Relaxed structures: As in Ni

A learned potential found and relaxed each structure, and DFT relaxed its atoms further wherever its forces called for that.

A periodic bicrystal of Ni with high-angle grain boundaries, with one As atom (AsNi99), relaxed in r2SCAN:
100
Lattice="7.3788 -2.4596 0 2.4596 7.3788 0 0 0 17.9104" pbc="T T T"
Ni 7.381 -2.443 0.03
Ni 2.45 0.027 0.03
Ni 4.934 0.025 0.027
Ni 7.372 0.005 0.03
Ni 2.47 2.464 0.027
Ni 4.922 2.477 0.024
Ni 7.373 2.489 0.027
Ni 2.472 4.948 0.03
Ni 4.91 4.928 0.027
Ni 7.393 4.926 0.03
Ni 3.692 -1.213 1.717
Ni 8.611 1.247 1.717
Ni 6.162 -1.23 1.78
Ni 1.215 1.237 1.78
Ni 3.709 1.258 1.778
Ni 6.14 1.264 1.778
Ni 3.703 3.689 1.778
Ni 6.135 3.695 1.778
Ni 8.629 3.716 1.78
Ni 3.682 6.183 1.78
Ni 2.521 0.022 3.452
Ni 4.925 -0.041 3.453
Ni 7.377 0.075 3.452
Ni 2.404 2.473 3.453
Ni 7.44 2.48 3.453
Ni 2.467 4.878 3.452
Ni 7.323 4.931 3.452
Ni 4.919 4.994 3.453
Ni 7.381 -2.443 3.673
Ni 4.922 2.477 3.669
Ni 3.692 -1.213 5.32
Ni 8.611 1.247 5.32
Ni 7.098 -0.765 5.536
Ni 1.68 0.3 5.536
Ni 5.207 0.8 5.537
Ni 3.245 2.191 5.537
Ni 6.598 2.762 5.537
Ni 4.637 4.153 5.537
Ni 8.163 4.653 5.536
Ni 2.746 5.718 5.536
Ni 5.396 -0.973 7.21
Ni 3.452 0.489 7.21
Ni 6.91 1.006 7.21
Ni 1.472 2.002 7.21
Ni 8.372 2.951 7.21
Ni 2.934 3.947 7.21
Ni 6.392 4.465 7.21
Ni 4.447 5.926 7.21
Ni 7.381 -2.443 7.27
Ni 4.922 2.477 7.274
Ni 3.692 -1.213 8.962
Ni 7.134 -0.708 8.964
Ni 1.737 0.264 8.964
Ni 5.174 0.735 8.961
Ni 8.611 1.247 8.962
Ni 3.181 2.225 8.961
Ni 6.663 2.728 8.961
Ni 4.67 4.218 8.961
Ni 8.107 4.689 8.964
Ni 2.709 5.661 8.964
Ni 4.922 2.477 10.626
Ni 7.381 -2.443 10.665
Ni 5.397 -0.98 10.718
Ni 3.446 0.487 10.709
Ni 6.911 1 10.709
Ni 1.465 2.001 10.718
Ni 8.379 2.952 10.718
Ni 2.932 3.953 10.709
Ni 6.398 4.466 10.709
Ni 4.446 5.933 10.718
Ni 7.094 -0.761 12.406
Ni 1.685 0.305 12.406
Ni 5.194 0.794 12.369
Ni 3.239 2.204 12.369
Ni 6.605 2.749 12.369
Ni 4.649 4.159 12.369
Ni 8.159 4.648 12.406
Ni 2.75 5.714 12.406
Ni 3.692 -1.213 12.617
Ni 8.611 1.247 12.617
As 4.922 2.477 14.24
Ni 7.381 -2.443 14.282
Ni 4.933 -0.053 14.487
Ni 2.506 0.008 14.502
Ni 7.39 0.06 14.502
Ni 2.392 2.465 14.487
Ni 7.452 2.488 14.487
Ni 2.454 4.893 14.502
Ni 7.338 4.945 14.502
Ni 4.911 5.006 14.487
Ni 3.692 -1.213 16.242
Ni 6.161 -1.23 16.187
Ni 1.215 1.237 16.187
Ni 3.696 1.242 16.193
Ni 8.611 1.247 16.242
Ni 6.156 1.251 16.193
Ni 3.688 3.702 16.193
Ni 6.148 3.711 16.193
Ni 8.629 3.716 16.187
Ni 3.682 6.184 16.187

A periodic bicrystal of Ni with high-angle grain boundaries, with one As atom (AsNi99), relaxed in r2SCAN:
100
Lattice="7.3788 -2.4596 0 2.4596 7.3788 0 0 0 17.9104" pbc="T T T"
Ni 2.44 0.009 0.017
Ni 4.919 0.004 0.017
Ni 7.354 -0.013 0.019
Ni 2.458 2.443 0.018
Ni 4.905 2.455 0.018
Ni 7.36 2.47 0.018
Ni 2.459 4.923 0.019
Ni 4.893 4.904 0.02
Ni 7.378 4.903 0.02
Ni 9.825 4.914 0.019
Ni 8.6 1.224 1.709
Ni 6.14 6.144 1.709
Ni 6.147 -1.249 1.775
Ni 1.202 1.216 1.77
Ni 3.694 1.238 1.772
Ni 6.124 1.243 1.767
Ni 3.688 3.669 1.774
Ni 6.121 3.676 1.77
Ni 8.614 3.698 1.774
Ni 3.666 6.163 1.768
Ni 4.911 -0.058 3.449
Ni 2.506 -0.004 3.439
Ni 7.362 0.058 3.441
Ni 7.423 2.453 3.437
Ni 2.452 4.861 3.449
Ni 4.904 4.978 3.441
Ni 2.387 2.448 3.455
Ni 7.307 4.906 3.456
Ni 7.374 -2.453 3.662
Ni 4.912 2.467 3.66
Ni 3.697 -1.203 5.316
Ni 8.612 1.258 5.314
Ni 7.114 -0.748 5.537
Ni 1.693 0.325 5.527
Ni 5.222 0.816 5.523
Ni 3.259 2.22 5.536
Ni 6.613 2.794 5.523
Ni 4.651 4.172 5.538
Ni 8.184 4.679 5.535
Ni 2.76 5.731 5.524
Ni 5.411 -0.951 7.208
Ni 3.465 0.51 7.193
Ni 6.926 1.031 7.198
Ni 1.484 2.025 7.21
Ni 8.385 2.971 7.202
Ni 2.945 3.971 7.204
Ni 6.408 4.481 7.205
Ni 4.461 5.944 7.206
Ni 0.014 0.034 7.266
Ni 4.939 2.497 7.267
Ni 1.742 0.286 8.949
Ni 5.2 0.77 8.949
Ni 3.71 -1.201 8.951
Ni 7.143 -0.684 8.961
Ni 8.622 1.273 8.96
Ni 3.195 2.257 8.953
Ni 6.677 2.752 8.957
Ni 4.686 4.233 8.959
Ni 8.123 4.707 8.961
Ni 2.726 5.678 8.96
Ni 5.419 -0.953 10.728
Ni 0.013 0.032 10.662
Ni 6.931 1.041 10.727
Ni 1.465 2.038 10.719
Ni 4.954 2.513 10.66
Ni 8.385 2.976 10.725
Ni 2.942 3.978 10.718
Ni 6.413 4.475 10.72
Ni 4.454 5.935 10.726
As 3.48 0.5 10.769
Ni 7.117 -0.747 12.402
Ni 1.671 0.323 12.432
Ni 5.263 0.831 12.449
Ni 3.255 2.245 12.406
Ni 6.621 2.806 12.42
Ni 4.654 4.174 12.4
Ni 8.19 4.681 12.406
Ni 2.757 5.727 12.415
Ni 8.611 1.257 12.626
Ni 6.169 6.141 12.662
Ni 7.371 -2.457 14.286
Ni 4.907 2.468 14.283
Ni 4.908 -0.058 14.51
Ni 2.503 -0.013 14.518
Ni 7.358 0.057 14.501
Ni 2.379 2.436 14.491
Ni 7.423 2.451 14.507
Ni 2.452 4.855 14.491
Ni 7.313 4.9 14.494
Ni 4.902 4.97 14.505
Ni 6.149 -1.251 16.175
Ni 1.198 1.212 16.179
Ni 3.692 1.238 16.174
Ni 6.126 1.244 16.179
Ni 8.599 1.222 16.235
Ni 3.686 3.668 16.171
Ni 6.12 3.674 16.178
Ni 8.613 3.695 16.174
Ni 6.139 6.138 16.239
Ni 3.663 6.157 16.18
